Relaxed structures: amorphous Ni36Ir28Al20P16

A learned potential made each cell by melting and quenching, and DFT then relaxed it at 0 K.

A cell of the glass, with its volume free (20 Al, 28 Ir, 36 Ni and 16 P atoms), relaxed in r2SCAN:
100
Lattice="10.9145 0 0 0 10.9145 0 0 0 10.9145" pbc="T T T"
Ni 7.219 8.858 0.013
Ni 6.25 4.989 0.128
Al 0.765 10.028 0.089
P 8.645 10.596 0.171
Ir 9.671 8.532 0.501
Al 6.637 2.546 0.727
Al 8.08 6.541 0.812
Ni 1.885 7.525 0.923
Ir 10.664 5.827 1.026
Ni 3.172 9.756 1.032
Ni 4.304 3.435 1.209
P 5.366 9.245 1.218
Ir 0.123 3.042 1.301
Ni 6.732 0.055 1.357
Ir 8.488 4.109 1.44
Ni 2.364 5.127 1.366
P 3.187 0.899 1.673
Ir 5.736 7.085 1.874
Ni 1.037 0.678 1.989
P 4.368 5.36 2.165
Ni 1.051 9.146 2.395
Ir 9.559 10.474 2.441
Ni 6.218 4.267 2.647
Ni 7.649 8.622 2.592
Ni 2.437 2.642 2.657
Al 9.948 7.878 2.838
Al 3.414 8.223 2.826
P 10.137 1.753 2.91
Ir 4.907 1.598 2.972
Ir 7.557 2.032 3.032
Al 0.833 4.262 3.189
Ir 1.136 6.655 3.294
Ni 5.412 9.922 3.313
Ir 8.08 5.999 3.412
P 7.448 10.687 3.426
Ni 2.952 10.611 3.566
Ni 4.102 4.078 3.815
Ir 9.378 3.657 4.119
Al 0.502 10.452 4.317
P 10.125 5.809 4.401
Al 3.278 6.182 4.531
Ni 0.663 2.07 4.641
P 7.209 7.785 4.567
Ni 8.806 9.41 4.717
Al 3.163 1.989 4.837
Ni 9.339 0.963 4.896
Ni 5.847 2.91 4.861
Al 6.094 5.381 4.955
Ir 5.02 7.803 4.966
Ir 2.135 8.497 4.994
Ir 6.784 0.564 5.447
Ir 1.988 4.348 5.365
P 7.886 2.835 5.68
Al 4.548 10.225 5.65
Ni 8.888 7.062 5.779
Ni 0.479 6.508 5.917
Ir 2.186 0.023 6.214
Al 10.571 3.771 6.366
Ni 7.074 8.998 6.435
Ni 10.858 9.305 6.426
Al 4.132 4.063 6.603
P 8.861 10.268 6.728
Al 10.804 0.985 6.824
Ir 4.651 1.629 6.778
Ni 1.795 2.409 6.931
Ni 3.298 6.516 6.869
Ir 6.575 4.053 7.107
Ni 6.496 6.712 7.221
P 2.613 8.872 7.217
Ir 8.45 1.514 7.471
P 10.048 7.493 7.533
Ni 4.706 8.407 7.457
Al 1.74 4.847 7.837
Ni 1.25 7.343 7.926
Ni 6.059 10.735 7.856
Ir 10.228 5.284 8.419
Al 3.635 0.31 8.616
Ni 10.778 2.757 8.594
P 6.581 8.578 8.602
Ir 1.182 0.42 8.82
Ir 4.721 5.309 8.81
Ni 8.258 9.928 8.786
Ir 3.069 2.787 8.937
Ni 10.57 9.261 8.88
Al 5.593 2.567 8.951
P 7.069 5.356 9.022
Ir 8.387 7.263 9.155
Ir 8.059 3.3 9.484
Ir 2.446 8.898 9.549
Ni 9.738 0.84 9.69
Ni 2.506 6.319 9.764
Ni 7.17 0.873 9.906
Ir 4.958 9.528 9.892
Al 0.274 7.182 10.023
Ni 1.196 4.279 10.149
P 9.922 4.137 10.475
P 3.419 4.431 10.463
Al 4.5 7.168 10.587
Al 1.641 1.844 10.724
Ir 4.653 1.175 10.872

A cell of the glass, with its volume free (20 Al, 28 Ir, 36 Ni and 16 P atoms), relaxed in r2SCAN:
100
Lattice="10.9076 0 0 0 10.9076 0 0 0 10.9076" pbc="T T T"
Ir 3.921 9.69 0.145
Al 5.122 1.102 0.172
Ni 2.361 1.058 0.406
Al 4.154 6.676 0.611
P 9.129 1.597 0.76
Al 6.817 3.842 0.842
Ir 0.034 0.324 1.115
Al 6.865 6.874 1.144
Ni 2.203 7.884 1.091
Ir 9.408 3.741 1.423
Ir 8.713 8.754 1.414
Ni 6.264 10.249 1.443
Ni 7.182 1.617 1.598
P 0.597 6.588 1.846
P 3.115 3.528 1.934
Ni 9.325 6.373 1.947
Ni 4.97 4.734 1.978
Ni 0.266 8.823 2.176
P 4.627 8.934 2.219
Al 2.299 10.339 2.17
Ni 4.877 2.226 2.299
Al 0.493 2.569 2.453
Ir 2.581 5.649 2.482
Ni 2.658 1.688 2.949
Ir 5.009 6.878 3.194
Ni 6.767 8.627 3.213
Ir 8.209 10.688 3.236
Ir 6.894 3.576 3.346
Ni 0.117 4.886 3.275
P 10.421 0.336 3.364
Ni 7.397 6.13 3.406
P 8.907 4.525 3.526
P 6.495 1.294 3.601
Ir 4.606 10.832 3.583
Ir 2.823 8.483 3.662
Ni 9.154 8.201 3.811
Ni 0.707 7.131 3.996
Ni 2.117 3.757 4.194
Ir 0.559 9.634 4.536
Al 4.88 4.249 4.641
Ni 0.856 1.466 4.768
Al 2.951 6.244 4.924
Ni 9.397 6.039 4.976
Ni 3.616 1.911 5.177
Ni 4.865 8.7 5.157
Al 8.812 1.335 5.331
Ni 9.951 3.6 5.326
Al 7.314 7.432 5.298
Al 6.602 10.338 5.26
Al 2.769 10.46 5.332
Ir 6.242 2.076 5.71
Ni 7.292 4.872 5.713
Ir 8.941 9.747 5.786
P 1.158 3.232 6.06
Ir 0.84 5.536 6.055
Ir 5.113 6.367 6.092
Al 10.485 7.839 6.068
Ni 1.961 8.134 6.319
Ni 3.163 4.124 6.492
Al 0.411 10.6 6.79
Ir 4.731 10.869 6.825
P 9.105 4.966 6.903
Ni 10.552 1.966 7.034
Ni 2.118 1.723 7.299
P 4.301 2.193 7.254
Ir 8.193 2.882 7.327
Ir 6.695 8.703 7.254
Ir 5.53 4.172 7.527
Al 4.249 8.252 7.514
Ni 7.66 0.236 7.605
P 1.373 6.601 8.018
P 8.987 9.274 7.957
Ni 2.535 9.938 7.994
Al 6.82 6.325 8.104
Ni 10.077 6.199 8.342
Ir 0.298 8.612 8.432
Ir 1.219 4.27 8.527
P 9.318 1.225 8.732
Ni 5.913 1.944 8.77
Al 3.608 5.235 8.814
Ni 3.617 0.915 9.127
Al 5.534 10.245 9.07
Ir 0.623 0.616 9.158
P 7.028 3.848 9.183
Ni 8.358 7.815 9.341
Ir 2.84 7.616 9.402
P 2.132 2.461 9.557
Ni 8.882 2.996 9.913
Ir 5.726 7.818 9.898
Ni 9.617 9.851 10.115
Ir 7.548 0.588 10.206
Ni 5.576 5.167 10.208
Ir 8.179 5.55 10.265
Al 10.569 4.932 10.445
Al 1.398 9.582 10.524
Ni 0.31 2.623 10.735
P 7.326 9.268 10.653
Ir 3.929 3.267 10.759
Ni 2.025 5.498 10.793
Ir 10.593 7.412 10.847

A cell of the glass, with its volume free (20 Al, 28 Ir, 36 Ni and 16 P atoms), relaxed in r2SCAN:
100
Lattice="10.8684 0 0 0 10.8684 0 0 0 10.8684" pbc="T T T"
Ni 1.937 8.146 0.035
Ni 5.736 4.913 0.428
Ni 7.984 2.204 0.494
Ni 2.838 5.594 0.583
Ir 10.488 2.898 0.8
Ir 8.547 5.027 0.976
Ni 6.72 9.242 0.976
Al 8.587 10.79 1.067
Al 8.717 7.57 1.302
Ir 10.673 9.349 1.349
Ni 2.001 1.789 1.4
Ni 3.833 3.58 1.581
P 1.497 3.993 1.605
Al 0.588 6.839 1.584
Ir 3.817 7.732 1.754
P 4.262 1.48 1.989
Ni 6.557 6.718 2.037
Ni 4.511 10.197 2.005
Al 2.154 9.647 2.08
P 4.593 5.542 2.196
Al 6.911 3.448 2.299
Al 0.187 0.755 2.387
Ir 6.541 0.875 2.399
P 5.781 8.63 2.774
Ir 9.066 2.169 2.996
Ir 10.457 4.732 2.96
Ir 2.338 5.694 3.061
Ir 9.914 7.779 3.473
Ni 9.089 10.347 3.457
Ir 2.848 0.573 3.737
Ir 2 3.075 3.734
Al 8.313 5.863 3.679
Ni 4.855 2.603 3.803
Ni 1.743 7.925 3.857
Ir 5.95 5.003 3.977
Ni 0.582 10.046 4.185
Al 4.074 7.26 4.259
P 7.698 0.953 4.397
Ni 4.699 9.708 4.41
P 10.72 2.916 4.508
Ir 6.58 7.739 4.723
Ni 7.397 3.14 4.913
Al 3.624 4.592 4.88
Al 0.359 6.159 4.916
P 2.494 9.496 5.15
P 9.706 9.201 5.328
Ir 5.78 0.975 5.678
Ir 1.033 1.31 5.742
Ni 9.241 1.897 5.703
Ir 9.487 4.517 5.732
Al 3.441 2.233 5.812
Ni 9.127 7.155 5.914
Ni 1.27 4.111 6.048
Ni 2.492 6.48 5.989
Ni 4.983 6.152 6.121
Ni 0.746 8.37 6.115
P 6.094 9.57 6.104
Ni 8.128 10.499 6.079
Al 7.23 5.626 6.189
Ni 5.642 3.622 6.353
Ni 4.162 8.461 6.472
Ni 3.441 10.847 6.524
Al 7.322 1.854 7.368
Ir 3.501 4.337 7.395
Ni 0.137 6.044 7.37
Al 10.017 0.626 7.494
Ir 6.914 7.989 7.607
P 3.877 6.714 7.842
Ir 9.541 9.061 7.778
Ni 4.617 1.759 7.905
Ir 10.25 3.088 7.893
Ni 8.025 4.167 7.863
Ir 1.284 10.348 7.915
Ni 2.191 2.063 7.967
Ni 5.443 10.25 8.105
P 1.363 4.096 8.238
Al 8.775 6.528 8.328
P 0.808 8.01 8.307
Ir 5.775 5.478 8.521
Ni 2.933 8.477 8.633
P 3.356 0.032 8.793
Ir 2.01 6.073 9.161
Ir 8.072 0.319 9.298
Ir 6.34 2.8 9.438
P 6.392 8.939 9.634
Ni 0.701 1.483 9.723
P 9.511 2.015 9.776
Al 4.111 3.963 9.833
P 7.499 4.695 9.905
Al 10.543 10.102 9.886
Al 10.389 4.749 9.978
Ir 10.433 7.205 10.103
Ni 8.49 8.857 10.2
Al 4.456 6.984 10.261
Ni 1.843 3.548 10.353
Ni 7.06 6.917 10.376
Ir 3.743 1.576 10.461
Ir 4.353 9.538 10.461
Al 6.037 0.677 10.8
Ni 1.861 10.611 10.79

A cell of the glass, with its volume free (20 Al, 28 Ir, 36 Ni and 16 P atoms), relaxed in r2SCAN:
100
Lattice="10.8926 0 0 0 10.8926 0 0 0 10.8926" pbc="T T T"
Ir 0.34 3.435 0.116
Ni 4.134 7.827 0.15
Ni 7.294 9.126 0.347
Ni 4.838 5.63 0.737
Ir 10.786 7.336 0.666
Ni 8.283 2.068 0.93
Ni 6.626 3.919 0.934
Al 2.058 8.576 1.116
Al 4.492 10.047 1.084
Ni 1.901 0.014 1.191
Al 10.719 1.193 1.277
Ir 5.631 1.37 1.327
Al 6.036 7.453 1.628
Ni 1.963 2.441 1.9
Al 4.274 3.628 1.907
Ir 2.554 6.244 1.866
Ni 10.71 9.621 1.898
Al 8.695 7.698 2.04
P 1.088 4.437 2.116
Ir 9.856 5.231 2.057
Al 8.632 10.71 2.184
P 8.238 3.67 2.364
Ir 6.529 9.746 2.77
Ni 10.347 2.904 2.909
Ir 4.016 8.297 2.941
Ir 7.382 5.795 3.04
P 1.825 0.805 3.241
Ni 6.259 3.247 3.321
Ir 0.353 7.422 3.321
Ni 1.779 9.606 3.346
Ni 8.2 1.774 3.49
Ir 4.79 5.704 3.522
P 6.023 0.959 3.615
Ni 2.575 4.177 3.603
Ir 3.889 1.861 3.673
Ir 10.493 0.447 3.916
Ir 8.996 8.989 4.102
P 1.99 6.199 4.305
Al 6.163 7.751 4.391
Ni 0.247 4.801 4.496
Al 9.254 6.508 4.635
Ni 1.185 2.424 4.754
P 3.308 9.295 4.871
Ni 5.261 10.235 4.929
Al 7.435 4.257 5.137
Al 0.467 9.254 5.218
Al 9.638 2.542 5.271
Ni 5.035 3.55 5.391
Ni 2.203 0.257 5.478
Ni 3.356 7.221 5.588
Ir 7.03 1.309 5.707
P 3.059 2.588 5.725
P 4.984 5.72 5.824
Ni 2.903 4.762 5.897
Ni 7.488 8.747 6.014
Al 9.03 10.76 6.115
Ni 4.497 1.182 6.453
Ir 9.364 4.918 6.507
Ir 0.976 6.284 6.586
Ir 9.821 8.189 6.724
Al 0.618 3.725 6.847
Ir 0.127 1.341 7.029
Ir 3.713 9.594 7.09
Ir 5.574 7.469 7.17
Al 6.104 10.21 7.176
Ni 8.35 2.787 7.346
Ir 6.35 4.651 7.389
P 6.123 2.324 7.591
Al 7.913 6.667 7.563
Ni 1.173 9.912 7.561
Ni 3.972 3.29 7.726
Al 2.642 0.958 7.99
P 2.479 5.05 8.031
P 0.773 7.921 8.193
Ni 9.885 10.383 8.298
Ni 7.64 0.62 8.401
Ir 7.835 8.838 8.655
Ni 0.472 5.131 8.922
P 3.954 8.101 8.852
Ni 5.055 1.08 9.039
Ni 1.868 3.1 8.981
Ir 8.589 4.644 9.115
Ir 4.333 5.822 9.089
Ni 9.856 7.019 9.08
Al 9.699 2.193 9.168
Ni 5.559 9.56 9.475
Ni 7.074 2.614 9.692
Ir 0.864 0.886 9.827
Ni 2.034 7.157 9.852
Ir 3 10.012 9.873
P 6.474 5.035 9.972
Ni 6.332 7.196 10.046
Ni 0.503 9.294 10.028
Ir 4.574 3.366 10.313
P 6.824 0.438 10.484
P 9.257 8.622 10.467
Ir 9.178 0.024 10.631
Al 2.514 4.782 10.701
P 10.005 5.347 10.666
Al 3.191 1.49 10.796

A cell of the glass, with its volume free (20 Al, 28 Ir, 36 Ni and 16 P atoms), relaxed in r2SCAN:
100
Lattice="10.9214 0 0 0 10.9214 0 0 0 10.9214" pbc="T T T"
Ni 6.835 0.209 0.213
P 10.488 1.371 0.191
Al 6.139 2.569 0.395
Ni 1.667 6.441 0.47
P 4.624 7.122 0.487
Al 10.26 5.537 0.703
Ir 7.776 4.624 0.822
Ni 6.821 7.064 0.901
Ir 0.863 10.373 0.934
Ni 8.491 1.923 1.056
Al 2.248 4.188 1.11
Ni 8.737 8.663 1.511
Ir 0.354 2.647 1.801
Al 2.462 1.2 1.881
Ni 4.241 2.714 1.923
Ir 3.646 9.684 1.931
P 8.209 10.738 1.913
Ni 6.36 9.351 1.952
Ir 0.229 7.783 2.095
Al 5.379 0.635 2.216
Ni 8.804 6.325 2.417
P 6.594 5.57 2.66
Ir 4.854 7.254 2.699
Al 9.172 3.805 2.794
Ir 0.543 5.199 2.841
Ir 6.766 2.963 2.891
P 1.614 9.344 2.956
Ni 10.218 10.069 3.054
Ni 4.635 4.734 3.162
Al 2.68 6.277 3.432
Ir 8.84 1.321 3.574
Ir 2.414 3.364 3.58
P 9.395 7.96 3.678
Ni 7.933 9.585 3.832
Ni 7.167 7.327 3.978
Ir 3.578 0.587 4.103
Al 5.353 9.249 4.225
Ni 10.876 2.999 4.28
Ir 6.421 0.537 4.42
Ni 3.105 8.547 4.446
Al 4.84 2.728 4.456
Ir 9.489 5.471 4.844
Ir 0.606 7.291 4.811
Ir 6.591 4.935 4.996
Ir 1.154 10.227 5.006
P 10.546 1.016 5.115
Ni 4.862 6.881 5.222
Ni 3.598 4.837 5.368
Al 0.994 4.796 5.488
Ni 6.954 2.516 5.667
Ni 8.534 10.914 5.696
Ni 8.803 8.135 5.779
Al 2.721 2.5 5.96
P 6.833 7.022 6.079
P 3.197 10.228 6.097
P 8.439 3.988 6.155
Al 2.537 6.896 6.345
Ni 6.56 9.743 6.48
Ir 4.764 0.94 6.554
P 0.364 8.671 6.59
Ir 0.426 2.552 6.796
Ni 4.275 8.533 6.767
Ni 4.939 3.513 6.855
Ni 10.551 10.825 7.047
Ni 8.796 1.909 7.067
Al 9.665 6.347 7.259
Ni 2.033 0.539 7.522
Ni 7.317 5.392 7.596
Al 4.718 5.782 7.585
Ir 2.317 4.663 7.666
P 6.518 2.109 7.761
Ni 7.608 7.887 7.878
Ni 9.522 4.014 8.019
Al 8.386 10.583 8.15
Ir 2.033 8.746 8.194
P 5.705 8.815 8.344
Ir 9.958 8.578 8.417
Al 3.792 1.948 8.621
Ni 3.994 10.236 8.553
Ni 6.114 0.259 8.843
Ni 10.281 1.53 8.931
P 0.744 3.429 8.938
P 2.109 6.68 9.082
Ir 5.78 3.981 9.233
Ir 0.113 5.692 9.263
Al 0.578 10.472 9.275
Ni 5.988 6.79 9.427
Ni 7.85 1.996 9.496
P 7.989 4.319 9.485
Ni 8.597 6.436 9.823
Ir 3.772 5.595 10.097
Ir 1.719 1.734 10.248
Al 7.686 8.626 10.202
Ni 9.855 3.447 10.442
Al 2.767 9.694 10.503
Ni 3.835 3.22 10.551
Ir 5.24 9.137 10.578
Ir 9.258 10.492 10.572
Al 10.583 8.159 10.711
Ir 4.306 0.797 10.889

A cell of the glass, with its volume free (20 Al, 28 Ir, 36 Ni and 16 P atoms), relaxed in r2SCAN:
100
Lattice="10.8864 0 0 0 10.8864 0 0 0 10.8864" pbc="T T T"
Ir 9.404 1.085 0.036
P 2.206 2.562 0.06
Ni 6.919 1.868 0.198
Ni 0.12 3.161 0.169
Ni 9.199 7.14 0.419
Ni 10.634 9.239 0.474
Ni 0.995 0.618 0.652
Ir 7.639 10.165 0.943
Ir 4.235 2.229 1.032
Ni 5.075 6.438 1.025
Ni 2.155 8.507 0.977
Ni 4.564 9.085 1.015
Ir 8.682 3.516 1.101
Ir 2.509 5.733 1.177
Ir 10.581 5.196 1.65
Al 5.579 0.291 1.711
Ir 6.158 4.019 1.691
P 8.703 8.409 2.003
Ni 2.983 10.821 1.978
Ni 1.836 2.382 2.21
P 0.972 9.884 2.164
P 3.609 7.492 2.251
Al 10.398 1.897 2.378
Ni 8.137 5.808 2.434
Ni 10.758 7.754 2.531
Ir 6.5 7.983 2.484
Al 7.726 1.778 2.629
Ni 9.743 10.353 2.556
Ni 3.723 3.975 2.907
P 1.381 4.373 2.942
P 6.013 5.774 3.052
Ni 5.518 2.194 3.376
Ni 9.371 3.87 3.498
Ni 2.263 8.761 3.526
Ni 7.495 10.281 3.515
Ni 2.503 6.131 3.643
Al 3.376 1.55 3.826
Ir 4.86 10.208 3.759
Ir 0.964 0.324 4.025
Ni 8.534 7.976 4.145
Ni 4.421 7.751 4.36
Ni 0.61 2.822 4.485
P 0.75 7.339 4.536
Ir 9.136 1.216 4.574
P 6.438 8.69 4.727
Ni 0.323 5.215 4.757
Ir 7.216 3.444 4.871
Al 8.487 5.664 4.866
Al 10.067 9.722 4.927
Ir 4.857 5.298 4.981
Al 6.472 0.772 5.232
Al 2.673 4.175 5.327
Al 3.103 10.301 5.344
Al 9.56 3.35 5.926
Ni 2.503 6.724 5.851
Ni 1.277 8.945 5.863
Ir 2.345 1.747 6.029
Ni 7.952 9.796 5.951
Ir 4.976 2.537 6.112
Ir 9.94 7.193 6.185
Ni 7.127 7.397 6.408
Ni 5.307 9.514 6.361
Al 0.013 1.095 6.504
Ni 4.651 7.315 6.835
P 5.82 5.544 7.003
P 7.083 2.762 7.065
Ir 0.886 3.827 7.11
Ir 8.459 1.04 7.414
Ir 8.017 4.881 7.433
P 2.724 8.221 7.427
Ni 3.54 5.169 7.562
P 8.578 8.563 7.639
Ir 10.47 9.768 7.592
Al 4.847 0.51 7.726
P 10.307 5.432 7.734
Ir 2.519 10.576 7.706
Ni 1.411 6.364 7.948
Al 3.286 2.845 8.077
Ni 6.775 9.645 8.329
Ni 5.634 3.774 8.408
Al 9.797 2.718 8.847
Ni 10.278 7.371 8.921
Ir 4.39 8.892 8.999
Ir 1.264 1.661 9.082
Ir 5.365 6.232 9.2
Ir 7.855 7.086 9.152
Ir 1.495 8.675 9.343
P 7.692 0.447 9.489
Ir 1.954 4.425 9.606
Ni 8.895 9.493 9.705
P 0.103 10.609 9.66
P 5.184 2.157 9.784
Ir 9.581 5.011 9.9
Al 3.102 6.78 9.851
Ni 5.606 0.033 10.117
Al 7.116 4.745 10.319
Al 3.05 10.54 10.382
Al 6.351 8.287 10.601
Al 4.285 4.491 10.688
Al 0.636 6.751 10.829
